Relaxed structures: Fm-3m TiN(100) on Fd-3m CoCr2O4(100)

4 cells of TiN(100) on 1 of CoCr2O4(100), with [01-1] along [011]; the film is strained by −1.9% and −1.9% in the plane and +0.9% along its normal. The learned potential PET-MAD placed the film on the substrate, for up to three pairs of terminations. DFT then relaxed up to 6 Å on each side of the interface, with the rest of the substrate held and the rest of the film rigid, and the same atoms of each slab alone.

The interface (9 Co, 18 Cr, 24 N, 36 O and 24 Ti atoms), relaxed in r2SCAN+rVV10:
111
Lattice="5.8707 0 0 0 5.8707 0 0 0 46.08" pbc="T T F"
O 4.264 0.396 7.116
O 1.461 2.316 7.504
Cr 2.861 1.28 7.586
Co 5.339 0.039 8.586
Cr 1.395 2.934 9.308
O 2.88 4.177 9.438
O 2.974 1.539 9.52
O 5.774 4.269 9.53
O 5.75 1.637 9.667
Cr 4.267 2.959 9.756
Co 2.92 5.746 10.595
O 1.301 2.946 11.475
Cr 0.012 1.48 11.63
O 4.528 2.964 11.634
Cr 0.025 4.402 11.632
O 1.327 5.868 11.719
O 4.547 5.855 11.718
Co 2.854 2.935 12.67
O 0 1.339 13.617
O 0 4.532 13.617
Cr 1.468 0 13.708
Cr 4.403 0 13.708
O 2.935 1.339 13.799
O 2.935 4.532 13.799
Co 0 2.935 14.746
O 1.596 0 15.693
O 4.275 0 15.693
Cr 2.935 1.468 15.784
Cr 2.935 4.403 15.784
O 1.596 2.935 15.874
O 4.275 2.935 15.874
Co 0 0 16.822
O 2.935 1.596 17.768
O 2.935 4.275 17.768
Cr 1.468 2.935 17.859
Cr 4.403 2.935 17.859
O 0 1.596 17.95
O 0 4.275 17.95
Co 2.935 0 18.897
O 1.339 2.935 19.844
O 4.532 2.935 19.844
Cr 0 1.468 19.935
Cr 0 4.403 19.935
O 1.339 0 20.026
O 4.532 0 20.026
Co 2.936 2.906 20.981
O 0.001 1.316 21.905
O 0.001 4.534 21.901
Cr 1.476 5.867 22.012
Cr 4.396 5.867 22.013
O 2.936 1.327 22.138
O 2.936 4.517 22.101
Co 0.001 2.925 22.993
Cr 2.937 4.314 24.044
O 1.625 5.821 23.983
O 4.248 5.821 23.984
Cr 2.936 1.44 24.169
O 1.588 2.896 24.198
O 4.285 2.895 24.2
Co 0.001 0.002 24.967
Cr 0.001 2.563 25.511
O 2.933 1.352 26.079
O 5.869 4.408 26.175
Ti 2.932 1.387 27.812
Ti 5.867 4.349 27.993
N 1.474 2.865 28.247
N 4.39 2.865 28.247
N 1.474 5.806 28.277
N 4.39 5.806 28.277
Ti 5.867 1.39 28.368
Ti 2.932 4.331 28.398
N 2.932 1.399 30.387
N 5.867 1.4 30.363
Ti 1.464 2.857 30.392
Ti 4.399 2.857 30.392
N 2.932 4.332 30.373
N 5.867 4.332 30.354
Ti 1.466 5.808 30.4
Ti 4.398 5.808 30.4
Ti 2.932 1.398 32.525
Ti 5.867 1.396 32.461
N 1.465 2.865 32.539
N 4.399 2.865 32.539
Ti 2.932 4.334 32.46
Ti 5.867 4.333 32.512
N 1.465 5.801 32.543
N 4.399 5.801 32.543
N 2.933 1.397 34.644
N 5.868 1.397 34.644
N 2.933 4.332 34.644
N 5.868 4.332 34.644
Ti 1.464 2.866 34.677
Ti 4.399 2.866 34.677
Ti 1.464 5.801 34.677
Ti 4.399 5.801 34.677
Ti 2.929 1.396 36.765
Ti 5.865 1.396 36.765
N 1.464 2.864 36.788
N 4.399 2.864 36.788
Ti 2.929 4.331 36.765
Ti 5.865 4.331 36.765
N 1.464 5.799 36.788
N 4.399 5.799 36.788
Ti 1.464 2.863 38.788
Ti 4.399 2.863 38.788
Ti 1.464 5.799 38.788
Ti 4.399 5.799 38.788
N 2.932 1.397 38.993
N 5.867 1.397 38.993
N 2.932 4.333 38.993
N 5.867 4.333 38.993

The strained slab of Fm-3m TiN(100) alone (24 N and 24 Ti atoms), relaxed in r2SCAN+rVV10:
48
Lattice="5.8707 0 0 0 5.8707 0 0 0 24" pbc="T T F"
N 1.466 2.86 6.622
N 4.401 2.86 6.622
N 1.466 5.795 6.622
N 4.401 5.795 6.622
Ti 2.933 1.393 6.81
Ti 5.868 1.392 6.81
Ti 2.933 4.328 6.81
Ti 5.869 4.328 6.81
N 2.933 1.393 8.795
N 5.869 1.393 8.795
Ti 1.466 2.86 8.838
Ti 4.401 2.86 8.838
N 2.933 4.328 8.795
N 5.869 4.328 8.795
Ti 1.466 5.796 8.838
Ti 4.401 5.796 8.838
Ti 2.934 1.393 10.893
Ti 5.869 1.393 10.893
Ti 2.934 4.328 10.893
Ti 5.869 4.328 10.893
N 1.466 2.86 10.964
N 4.402 2.861 10.964
N 1.466 5.796 10.964
N 4.402 5.796 10.964
N 2.934 1.392 13.051
N 5.87 1.392 13.051
Ti 1.466 2.861 13.084
Ti 4.401 2.861 13.084
N 2.934 4.328 13.051
N 5.87 4.328 13.051
Ti 1.466 5.797 13.084
Ti 4.401 5.797 13.084
Ti 2.931 1.392 15.172
Ti 5.866 1.392 15.172
N 1.465 2.859 15.195
N 4.401 2.859 15.195
Ti 2.931 4.327 15.172
Ti 5.866 4.327 15.172
N 1.465 5.795 15.195
N 4.401 5.795 15.195
Ti 1.465 2.859 17.195
Ti 4.401 2.859 17.195
Ti 1.465 5.794 17.195
Ti 4.401 5.794 17.195
N 2.934 1.393 17.4
N 5.869 1.393 17.4
N 2.934 4.328 17.4
N 5.869 4.328 17.4
